Relaxed point defects in Sb2TeS2 (R3m)

Each is one defect in a periodic cell, named by the atoms that it adds and removes. Nearby atoms may have rearranged, and its site needn't be the most stable one. Unless it was free, the lattice is the bulk crystal's, which may come from another functional.

One S vacancy (S19Sb20Te10, charge +2), loosely relaxed in r2SCAN+rVV10:
49
Lattice="-10.0642 3.4863 0 -4.0257 -4.6484 -9.5724 -6.0385 -5.8106 9.5724" pbc="T T T"
Te -8.004 -2.353 -7.561
Te -12.108 -2.301 -7.636
S -8.126 -6.986 -4.801
S -6.123 -3.726 -4.846
S -14.271 -3.526 -4.85
S -9.822 -3.544 -4.842
Sb -9.795 -1.315 -3.681
Sb -14.266 -1.315 -3.624
Sb -8.001 -4.756 -3.49
Sb -16.044 -4.7 -3.462
Sb -6.041 -1.03 -3.379
Sb -12.052 -4.783 -3.276
S -8.22 -2.105 -1.895
S -18.121 -6.023 -1.765
S -5.728 -5.656 -1.849
S -10.245 -5.767 -1.667
S -13.995 -5.716 -1.743
S -10.018 1.328 -1.734
S -12.138 -2.473 -1.598
S -4.066 -2.242 -1.576
Sb -13.999 -3.432 -0.093
Sb -10.013 3.429 -0.055
Sb -10.09 -3.498 0.039
Sb -12.095 0.028 0.01
Sb -5.999 -3.418 0.081
Sb -4.057 -0.058 0.07
Sb -8.109 0.002 0.148
Sb -12.071 -6.995 0.212
Sb -16.055 -6.954 0.355
Sb -7.998 -6.973 0.358
Te -12.059 -4.622 1.839
Te -2.022 -1.173 1.794
Te -14.078 -1.111 1.792
Te -10.016 -8.138 1.939
Te -8.04 -4.605 1.941
Te -10.103 -1.155 1.899
Te -6.048 -1.157 1.91
Te -16.075 -4.647 2.082
S -13.988 -5.982 4.682
S -10.107 -5.639 4.78
S -6.167 -5.635 4.762
S -8.055 -2.369 4.828
S -11.972 -2.219 4.771
Sb -8.066 -6.775 6.056
Sb -10.072 -3.432 6.113
Sb -6.041 -3.495 6.161
Sb -14.113 -3.431 6.277
S -8.086 -4.911 7.711
S -12.232 -4.69 7.712

One Te vacancy (S20Sb20Te9, charge +2), loosely relaxed in r2SCAN+rVV10:
49
Lattice="-10.0642 3.4863 0 -4.0257 -4.6484 -9.5724 -6.0385 -5.8106 9.5724" pbc="T T T"
Sb -4.018 -4.632 -9.438
Te -12.074 -2.355 -7.691
Te -8.037 -2.3 -7.646
S -7.938 -7.003 -4.856
S -5.917 -3.725 -4.868
S -10.156 -3.439 -4.859
S -12.045 -0.229 -4.84
S -14.048 -3.453 -4.749
Sb -10.141 -1.216 -3.565
Sb -7.845 -4.758 -3.532
Sb -14.058 -1.258 -3.505
Sb -16.197 -4.598 -3.395
Sb -11.996 -4.533 -3.391
Sb -5.993 -1.006 -3.362
S -4.003 -2.058 -1.888
S -6.151 -5.935 -1.836
S -11.965 -2.493 -1.752
S -18.155 -5.684 -1.715
S -6.107 0.961 -1.709
S -10.059 -5.771 -1.611
S -7.626 -2.573 -1.476
S -10.509 1.019 -1.513
S -14.09 -5.366 -1.379
Sb -8.089 -6.976 -0.026
Sb -10.001 -3.565 0.009
Sb -12.048 -6.937 0.132
Sb -6.039 -3.524 0.122
Sb -14.033 -3.417 0.083
Sb -12.09 0.028 0.093
Sb -8.1 -0.019 0.128
Sb -4.046 0.054 0.053
Sb -16.077 -6.917 0.192
Te -12.005 -4.645 1.838
Te -6.042 -1.146 1.832
Te -10.053 -8.117 1.891
Te -7.992 -4.668 1.885
Te -16.127 -4.616 1.85
Te -10.159 -1.171 1.882
Te -2.028 -1.172 1.853
S -5.81 -5.649 4.633
S -14.233 -5.661 4.702
S -12.213 -2.519 4.703
S -8.207 -2.502 4.678
S -10.135 -5.581 4.831
Sb -14.132 -3.466 6.005
Sb -6.065 -3.579 6.06
Sb -10.089 -3.397 6.053
Sb -8.156 -6.892 6.239
S -7.97 -4.763 7.713

One Sb vacancy (S20Sb19Te10, charge -3), loosely relaxed in r2SCAN+rVV10:
49
Lattice="-10.0642 3.4863 0 -4.0257 -4.6484 -9.5724 -6.0385 -5.8106 9.5724" pbc="T T T"
Sb -14.068 -1.149 -9.453
Te -12.078 -2.303 -7.66
Te -8.074 -2.32 -7.692
S -8.01 -6.88 -4.782
S -14.062 -3.711 -4.799
S -10.203 -3.479 -4.796
S -6.257 -3.423 -4.776
S -11.975 0.078 -4.786
Sb -15.943 -4.685 -3.459
Sb -12.141 -4.661 -3.489
Sb -7.996 -4.647 -3.484
Sb -6.152 -1.288 -3.467
Sb -10.19 -1.107 -3.472
S -18.179 -5.833 -1.694
S -14.153 -5.844 -1.685
S -7.994 -2.257 -1.673
S -10.078 1.163 -1.707
S -10.071 -5.925 -1.629
S -6.093 -5.786 -1.628
S -12.033 -2.278 -1.638
S -3.981 -2.273 -1.591
Sb -10.12 -3.447 -0.054
Sb -8.004 -6.903 -0.018
Sb -14.113 -3.462 -0.001
Sb -6.038 -3.51 -0.029
Sb -4.006 -0.078 -0.002
Sb -12.107 -0.008 -0.035
Sb -16.063 -6.989 0.083
Sb -12.057 -6.999 0.094
Sb -8.026 -0.006 0.068
Te -16.056 -4.613 1.842
Te -12.045 -4.595 1.812
Te -8.037 -4.627 1.795
Te -10.063 -1.195 1.81
Te -6.007 -1.174 1.834
Te -14.074 -1.149 1.816
Te -10.043 -8.125 1.891
Te -2.013 -1.188 1.867
S -14.068 -5.813 4.822
S -10.013 -5.806 4.771
S -5.987 -5.824 4.833
S -12.096 -2.307 4.819
S -8.052 -2.33 4.822
Sb -8.005 -7.087 6.103
Sb -9.997 -3.611 6.159
Sb -14.054 -3.458 6.203
Sb -5.985 -3.486 6.216
S -12.061 -4.622 7.921
S -8.033 -4.589 7.861

One interstitial S atom (S21Sb20Te10, charge -2), loosely relaxed in r2SCAN+rVV10:
51
Lattice="-10.0642 3.4863 0 -4.0257 -4.6484 -9.5724 -6.0385 -5.8106 9.5724" pbc="T T T"
Te -12.145 -2.324 -7.767
Te -8.111 -2.309 -7.633
S -3.984 -2.326 -5.012
S -8.288 -6.927 -4.868
S -14.013 -3.511 -4.871
S -6.505 -3.777 -4.761
S -11.591 -0.445 -4.821
S -8.059 -0.248 -4.784
S -10.07 -3.637 -4.737
Sb -5.988 -1.613 -3.565
Sb -13.701 -0.958 -3.582
Sb -15.907 -4.59 -3.488
Sb -8.222 -4.874 -3.385
Sb -12.098 -4.594 -3.407
Sb -9.869 -1.344 -3.357
S -9.938 1.16 -1.896
S -18.13 -5.984 -1.82
S -14.269 -5.442 -1.685
S -5.942 -5.732 -1.594
S -3.989 -2.384 -1.584
S -12.119 -2.183 -1.606
S -10.324 -5.784 -1.548
S -7.809 -2.452 -1.549
Sb -12.133 -6.948 -0.05
Sb -8.003 -6.942 -0.116
Sb -5.964 -3.484 0.021
Sb -14.137 -3.339 0.035
Sb -8.036 -0.047 0.041
Sb -16.153 -6.999 0.117
Sb -10.083 -3.509 0.133
Sb -12.079 -0.035 0.191
Sb -4.022 -0.022 0.213
Te -10.094 -8.175 1.532
Te -12.101 -4.706 1.847
Te -8.061 -4.728 1.793
Te -16.167 -4.592 1.816
Te -9.988 -1.173 1.944
Te -6.091 -1.152 1.922
Te -1.944 -1.078 1.895
Te -14.001 -1.107 2.029
S -6.215 -5.547 4.661
S -10.015 -5.211 4.821
S -11.808 -2.169 4.84
S -8.093 -2.166 4.87
Sb -8.249 -6.625 5.909
Sb -6.019 -3.537 6.11
Sb -14.051 -3.743 6.233
Sb -10.041 -3.243 6.265
S -12.242 -4.613 7.797
S -8.069 -4.779 7.873
Sb -16.097 -2.387 9.374

One interstitial Te atom (S20Sb20Te11, charge -2), relaxed in r2SCAN+rVV10:
51
Lattice="-10.0642 3.4863 0 -4.0257 -4.6484 -9.5724 -6.0385 -5.8106 9.5724" pbc="T T T"
Sb -13.864 -1.393 -9.383
Te -8.017 -2.298 -7.606
Te -11.877 -2.452 -7.519
S -12.397 -0.405 -5.168
S -10.012 -3.557 -4.751
S -14.397 -3.322 -4.755
S -8.029 -7.03 -4.615
S -6.091 -3.405 -4.643
Sb -10.372 -0.614 -3.555
Sb -11.841 -4.674 -3.452
Sb -14.225 -1.25 -3.389
Sb -16.189 -4.619 -3.323
Sb -8.108 -4.465 -3.233
Sb -6.147 -1.239 -3.182
Te -11.373 1.942 -2.731
S -14.114 -5.992 -1.669
S -10.182 -5.625 -1.698
S -8.145 -2.398 -1.693
S -6.085 -5.735 -1.59
S -12.066 -2.334 -1.555
S -4.42 -2.225 -1.591
S -18.031 -5.79 -1.498
S -9.45 0.817 -0.96
Sb -12.177 -7.051 0.021
Sb -16.056 -6.995 0.038
Sb -13.994 -3.429 0
Sb -8.031 -6.972 0.11
Sb -11.811 -0.017 0.097
Sb -10.134 -3.543 0.176
Sb -6.014 -3.403 0.16
Sb -4.007 -0.018 0.238
Sb -7.774 -0.247 0.587
Te -13.99 -1.162 1.745
Te -10.108 -8.194 1.814
Te -16.086 -4.585 1.848
Te -12.159 -4.612 1.93
Te -1.931 -1.168 1.924
Te -8.129 -4.654 1.982
Te -10.033 -1.243 2.085
Te -5.63 -1.401 2.324
Sb -8.238 -6.998 4.177
S -5.744 -5.306 4.418
S -14.477 -5.464 4.694
S -10.414 -5.945 4.83
S -7.826 -2.26 4.848
S -12.24 -2.241 4.906
Sb -14.379 -3.267 6.011
Sb -5.994 -3.47 6.122
Sb -10.204 -3.52 6.367
S -12.029 -4.527 7.893
S -8.311 -4.489 8.042

One interstitial Sb atom (S20Sb21Te10, charge +5), relaxed in r2SCAN+rVV10:
51
Lattice="-10.0642 3.4863 0 -4.0257 -4.6484 -9.5724 -6.0385 -5.8106 9.5724" pbc="T T T"
Te -12.11 -2.302 -7.866
Te -8.278 -2.056 -7.76
Sb -6.008 -3.417 -6.787
S -7.961 -7.165 -4.851
S -14.06 -3.552 -4.714
S -10.024 -3.395 -4.745
S -12.058 -0.357 -4.747
S -5.895 -3.511 -4.441
Sb -12.026 -4.83 -3.459
Sb -16.198 -4.69 -3.519
Sb -10.006 -1.223 -3.452
Sb -6.061 -0.866 -3.358
Sb -8.185 -4.589 -3.268
Sb -13.794 -1.424 -3.337
S -18.257 -5.774 -1.669
S -10.06 -5.757 -1.693
S -7.998 -2.522 -1.726
S -4.004 -2.051 -1.709
S -10.244 1.4 -1.66
S -13.822 -5.88 -1.592
S -6.17 -5.842 -1.616
S -12.014 -2.406 -1.604
Sb -16.336 -6.815 -0.156
Sb -7.979 -6.839 -0.168
Sb -12.07 -0.23 -0.137
Sb -0.079 -0.05 -0.107
Sb -4.093 -0.026 -0.084
Sb -12.142 -6.848 0.028
Sb -6.001 -3.509 0.112
Sb -8.066 -0.028 0.122
Sb -14.132 -3.495 0.204
Sb -9.976 -3.528 0.184
Te -16.24 -4.678 1.844
Te -2.07 -1.384 1.826
Te -6.028 -1.116 1.828
Te -7.944 -4.661 1.903
Te -12.067 -4.648 1.897
Te -14.009 -1.178 1.89
Te -10.098 -1.123 1.851
Te -9.661 -8.128 2.133
S -5.969 -5.755 4.686
S -10.199 -5.671 4.75
S -12.146 -2.297 4.724
S -8.032 -2.286 4.652
S -14.167 -5.679 4.762
Sb -6.01 -3.538 5.972
Sb -14.167 -3.426 6.026
Sb -10.077 -3.472 6.073
Sb -8.164 -6.873 6.173
S -8.104 -4.755 7.653
S -11.992 -4.624 7.843

One interstitial Sb atom (S20Sb21Te10, charge +3), loosely relaxed in r2SCAN+rVV10:
51
Lattice="-10.0642 3.4863 0 -4.0257 -4.6484 -9.5724 -6.0385 -5.8106 9.5724" pbc="T T T"
Sb -14.033 -1.219 -9.505
Te -12.003 -2.343 -7.692
Te -8.013 -2.236 -7.748
S -8.058 -7.118 -4.867
S -9.892 -3.339 -4.874
S -12.084 -0.283 -4.868
S -14.22 -3.423 -4.821
S -5.992 -3.259 -4.793
Sb -12.156 -4.755 -3.503
Sb -16.177 -4.587 -3.51
Sb -8.084 -4.513 -3.45
Sb -9.961 -1.255 -3.486
Sb -14.094 -1.159 -3.519
Sb -6.007 -1.145 -3.419
Sb -1.981 -1.181 -2.909
S -13.921 -5.715 -1.803
S -10.067 -5.663 -1.817
S -8.112 -2.464 -1.802
S -6.123 -5.823 -1.701
S -18.142 -5.741 -1.695
S -12.142 -2.4 -1.715
S -3.925 -2.269 -1.698
S -10.135 1.259 -1.615
Sb -8.007 -6.988 -0.142
Sb -10.148 -3.478 -0.109
Sb -14.028 -3.413 -0.143
Sb -16.118 -7.11 -0.042
Sb -12.133 -6.861 -0.017
Sb -5.965 -3.53 0.146
Sb -12.05 -0.008 0.25
Sb -4.021 0.009 0.176
Sb -8.037 -0.057 0.257
Te -12.135 -4.63 1.736
Te -10.155 -8.13 1.822
Te -16.066 -4.618 1.769
Te -8.117 -4.569 1.763
Te -14.062 -1.248 1.889
Te -1.975 -1.127 1.93
Te -10.075 -1.23 1.956
Te -6.02 -1.204 1.961
Sb -8.046 -7.083 3.549
S -10.309 -5.713 4.738
S -8.164 -2.398 4.737
S -14.108 -5.789 4.815
S -5.798 -5.726 4.786
S -12.072 -2.373 4.776
Sb -14.006 -3.493 6.145
Sb -10.094 -3.504 6.072
Sb -5.944 -3.543 6.064
S -8.049 -4.83 7.884
S -12.123 -4.576 8.05

One interstitial Sb atom (S20Sb21Te10, charge +4, atomic moments summing to 0.7 μB), relaxed in r2SCAN+rVV10:
51
Lattice="-10.0642 3.4863 0 -4.0257 -4.6484 -9.5724 -6.0385 -5.8106 9.5724" pbc="T T T"
Te -12.091 -2.275 -7.843
Te -8.301 -2.059 -7.789
Sb -6.122 -3.51 -6.604
S -8.023 -7.123 -4.869
S -14.06 -3.524 -4.754
S -9.983 -3.4 -4.767
S -12.065 -0.343 -4.757
S -5.81 -3.5 -4.25
Sb -12.038 -4.815 -3.46
Sb -16.218 -4.675 -3.531
Sb -10 -1.23 -3.466
Sb -13.748 -1.456 -3.324
Sb -6.054 -0.836 -3.333
Sb -8.192 -4.614 -3.235
S -18.221 -5.751 -1.725
S -13.922 -5.845 -1.692
S -10.07 -5.772 -1.738
S -8.048 -2.518 -1.663
S -3.992 -2.05 -1.691
S -10.206 1.379 -1.71
S -6.212 -5.856 -1.588
S -11.929 -2.494 -1.647
Sb -16.295 -6.802 -0.154
Sb -7.948 -6.857 -0.094
Sb -12.036 -0.237 -0.143
Sb -4.055 -0.026 -0.062
Sb -0.064 -0.041 -0.099
Sb -12.157 -6.887 0.052
Sb -9.953 -3.551 0.141
Sb -5.988 -3.499 0.114
Sb -8.041 -0.006 0.126
Sb -14.091 -3.516 0.172
Te -2.023 -1.443 1.742
Te -16.184 -4.637 1.831
Te -10.075 -1.15 1.825
Te -6.013 -1.123 1.843
Te -12.066 -4.666 1.891
Te -7.919 -4.665 1.915
Te -13.985 -1.19 1.87
Te -9.938 -8.041 1.998
S -8.041 -2.3 4.642
S -5.987 -5.747 4.684
S -12.136 -2.275 4.73
S -14.152 -5.683 4.755
S -10.233 -5.695 4.767
Sb -6.022 -3.509 5.976
Sb -14.187 -3.42 6.041
Sb -10.089 -3.427 6.093
Sb -8.157 -6.873 6.169
S -8.114 -4.764 7.68
S -11.997 -4.567 7.843

S in place of one Sb atom (S21Sb19Te10, charge +1), loosely relaxed in r2SCAN+rVV10:
50
Lattice="-10.0642 3.4863 0 -4.0257 -4.6484 -9.5724 -6.0385 -5.8106 9.5724" pbc="T T T"
S -14.11 -1.222 -8.677
Te -8.239 -2.284 -7.719
Te -12.105 -2.307 -7.642
S -7.822 -6.78 -4.974
S -10.065 -3.678 -4.842
S -13.854 -3.353 -4.764
S -6.232 -3.395 -4.819
S -12.045 -0.045 -4.78
Sb -16.286 -4.665 -3.478
Sb -8.064 -4.626 -3.533
Sb -5.894 -1.257 -3.5
Sb -11.995 -4.593 -3.436
Sb -13.883 -1.234 -3.416
Sb -9.918 -0.997 -3.357
S -18.237 -5.58 -1.953
S -10.139 -6.04 -1.756
S -14.113 -6.072 -1.727
S -8.054 -2.192 -1.671
S -4.141 -2.25 -1.694
S -10.031 1.025 -1.747
S -12.099 -2.055 -1.65
S -6.109 -5.906 -1.516
Sb -8.01 -0.039 -0.101
Sb -16.164 -7.042 -0.036
Sb -8.014 -6.995 0.028
Sb -6.05 -3.508 -0.009
Sb -12.062 0.066 0.006
Sb -12.078 -7.054 0.081
Sb -14.123 -3.484 0.099
Sb -4.033 -0.015 0.087
Sb -10.049 -3.513 0.194
Te -16.097 -4.669 1.827
Te -14.104 -1.157 1.807
Te -10.08 -1.152 1.793
Te -5.995 -1.178 1.817
Te -12.052 -4.719 1.903
Te -8.021 -4.653 1.896
Te -10.093 -8.233 2.107
Te -1.962 -1.143 2.207
S -9.987 -6.224 4.512
S -6.078 -6.009 4.709
S -14.138 -5.677 4.732
S -12.285 -2.212 4.729
S -8.249 -2.042 4.757
Sb -8.063 -7.034 6.01
Sb -14.16 -3.476 6.022
Sb -9.98 -3.324 6.144
Sb -6.119 -3.441 6.182
S -8 -4.481 7.593
S -11.93 -4.702 8.05

Te in place of one Sb atom (S20Sb19Te11, charge +1), loosely relaxed in r2SCAN+rVV10:
50
Lattice="-10.0642 3.4863 0 -4.0257 -4.6484 -9.5724 -6.0385 -5.8106 9.5724" pbc="T T T"
Te -14.084 -1.169 -9.514
Te -12.077 -2.319 -7.716
Te -8.045 -2.316 -7.725
S -8.022 -6.953 -4.789
S -14.131 -3.507 -4.762
S -6.053 -3.491 -4.772
S -10.116 -3.437 -4.788
S -12.093 0.002 -4.768
Sb -16.092 -4.653 -3.44
Sb -12.069 -4.664 -3.42
Sb -8.029 -4.67 -3.425
Sb -14.09 -1.163 -3.416
Sb -10.075 -1.189 -3.434
Sb -6.048 -1.183 -3.431
S -18.157 -5.821 -1.682
S -14.101 -5.837 -1.694
S -10.084 -5.817 -1.72
S -6.084 -5.791 -1.711
S -12.099 -2.312 -1.691
S -8.053 -2.31 -1.696
S -4.049 -2.329 -1.71
S -10.07 1.193 -1.672
Sb -16.094 -6.95 0.028
Sb -12.097 -6.966 0.026
Sb -8.04 -6.964 0.037
Sb -12.075 -0.012 0.034
Sb -8.046 -0.021 0.034
Sb -4.043 0.016 0.03
Sb -14.079 -3.48 0.078
Sb -10.058 -3.492 0.061
Sb -6.034 -3.481 0.061
Te -10.043 -1.159 1.847
Te -10.055 -8.143 1.859
Te -12.057 -4.652 1.851
Te -16.098 -4.638 1.854
Te -8.039 -4.646 1.858
Te -14.065 -1.149 1.866
Te -6.02 -1.142 1.863
Te -1.99 -1.137 1.851
S -14.12 -5.813 4.799
S -10.065 -5.83 4.783
S -6.042 -5.822 4.799
S -12.087 -2.32 4.792
S -8.047 -2.306 4.796
Sb -8.057 -6.989 6.143
Sb -14.101 -3.5 6.141
Sb -10.078 -3.506 6.128
Sb -6.048 -3.49 6.139
S -12.056 -4.653 7.859
S -8.057 -4.633 7.856

Sb in place of one S atom (S19Sb21Te10, charge -1), loosely relaxed in r2SCAN+rVV10:
50
Lattice="-10.0642 3.4863 0 -4.0257 -4.6484 -9.5724 -6.0385 -5.8106 9.5724" pbc="T T T"
Sb -4.048 -4.632 -9.524
Te -12.075 -2.38 -7.758
Te -8.05 -2.325 -7.697
Sb -12.092 -0.004 -5.202
S -8.093 -6.994 -4.764
S -14.131 -3.47 -4.765
S -10.057 -3.502 -4.763
S -6.052 -3.496 -4.758
Sb -14.099 -1.189 -3.473
Sb -10.037 -1.195 -3.487
Sb -16.11 -4.66 -3.386
Sb -12.059 -4.654 -3.401
Sb -8.052 -4.689 -3.366
Sb -6.026 -1.21 -3.407
S -18.136 -5.851 -1.7
S -14.114 -5.785 -1.711
S -10.093 -5.797 -1.71
S -7.949 -2.419 -1.668
S -12.047 -2.337 -1.69
S -4.018 -2.312 -1.667
S -10.04 1.195 -1.715
S -6.184 -5.903 -1.623
Sb -6.023 -3.49 0.015
Sb -12.09 0.002 0.023
Sb -8.064 -0.016 -0.019
Sb -4.021 -0.009 0.046
Sb -16.092 -6.961 0.073
Sb -12.092 -6.987 0.06
Sb -8.042 -6.955 0.076
Sb -14.038 -3.461 0.053
Sb -10.066 -3.478 0.071
Te -6.044 -1.165 1.834
Te -10.032 -1.137 1.841
Te -10.111 -8.12 1.89
Te -16.043 -4.605 1.86
Te -12.052 -4.605 1.881
Te -8.021 -4.635 1.861
Te -14.035 -1.156 1.872
Te -2.011 -1.163 1.86
S -14.057 -5.857 4.803
S -10.065 -5.779 4.802
S -6.057 -5.786 4.781
S -12.059 -2.315 4.821
S -8.034 -2.309 4.806
Sb -8.039 -6.966 6.066
Sb -14.083 -3.495 6.164
Sb -10.054 -3.481 6.175
Sb -6.039 -3.49 6.166
S -12.09 -4.606 7.854
S -8.074 -4.519 7.963

Sb in place of one Te atom (S20Sb21Te9, charge -1), relaxed in r2SCAN+rVV10:
50
Lattice="-10.0642 3.4863 0 -4.0257 -4.6484 -9.5724 -6.0385 -5.8106 9.5724" pbc="T T T"
Te -12.078 -2.309 -7.76
Te -8.046 -2.306 -7.709
S -8.054 -7.016 -4.781
S -10.091 -3.465 -4.818
S -6.07 -3.485 -4.757
S -14.076 -3.421 -4.789
S -12.236 -0.004 -4.802
Sb -16.071 -4.677 -3.461
Sb -5.953 -1.265 -3.454
Sb -7.991 -4.708 -3.377
Sb -12.001 -4.604 -3.443
Sb -9.998 -1.264 -3.411
Sb -14.026 -1.217 -3.381
S -14.076 -5.947 -1.856
S -8.217 -2.354 -1.757
S -4.058 -2.278 -1.752
S -9.883 1.197 -1.808
S -18.118 -5.833 -1.693
S -10.078 -5.757 -1.68
S -6.151 -5.735 -1.652
S -12.096 -2.332 -1.73
Sb -10.065 -10.423 -0.008
Sb -16.107 -6.983 0.016
Sb -8.016 -6.977 -0.012
Sb -10.06 -3.495 -0.003
Sb -7.989 0.002 0.042
Sb -4.014 0.038 0.039
Sb -12.037 -6.995 0.059
Sb -5.987 -3.508 0.231
Sb -12.098 -0.017 0.247
Sb -14.076 -3.44 0.273
Te -10.053 -8.156 1.839
Te -8.086 -4.654 1.861
Te -16.158 -4.63 1.907
Te -12.035 -4.647 1.927
Te -9.984 -1.143 1.857
Te -6.005 -1.115 1.927
Te -2.01 -1.1 1.884
Sb -14.068 -1.153 2.026
S -10.123 -6.107 4.708
S -14.165 -5.828 4.745
S -11.913 -2.112 4.7
S -6.101 -5.765 4.759
S -7.97 -2.282 4.772
Sb -8.207 -7.081 6.09
Sb -14.202 -3.633 6.132
Sb -6.054 -3.567 6.109
Sb -10.076 -3.282 6.118
S -8.094 -4.595 7.917
S -12.066 -4.528 7.868
